Relaxed crystal structures

AlSiSe (R-3m), relaxed in r2SCAN:
{"group": "R-3m", "cell": {"a": 3.809, "c": 34.489}, "sites": [["Al", "6c", 0, 0, 0.2488], ["Si", "6c", 0, 0, 0.1783], ["Se", "6c", 0, 0, 0.3861]]}

AgInSiSe4 (I-4), relaxed in r2SCAN:
{"group": "I-4", "cell": {"a": 5.812, "c": 10.802}, "sites": [["Ag", "2a", 0, 0, 0], ["In", "2c", 0, 0.5, 0.25], ["Si", "2b", 0, 0, 0.5], ["Se", "8g", 0.1984, 0.2448, 0.6271]]}
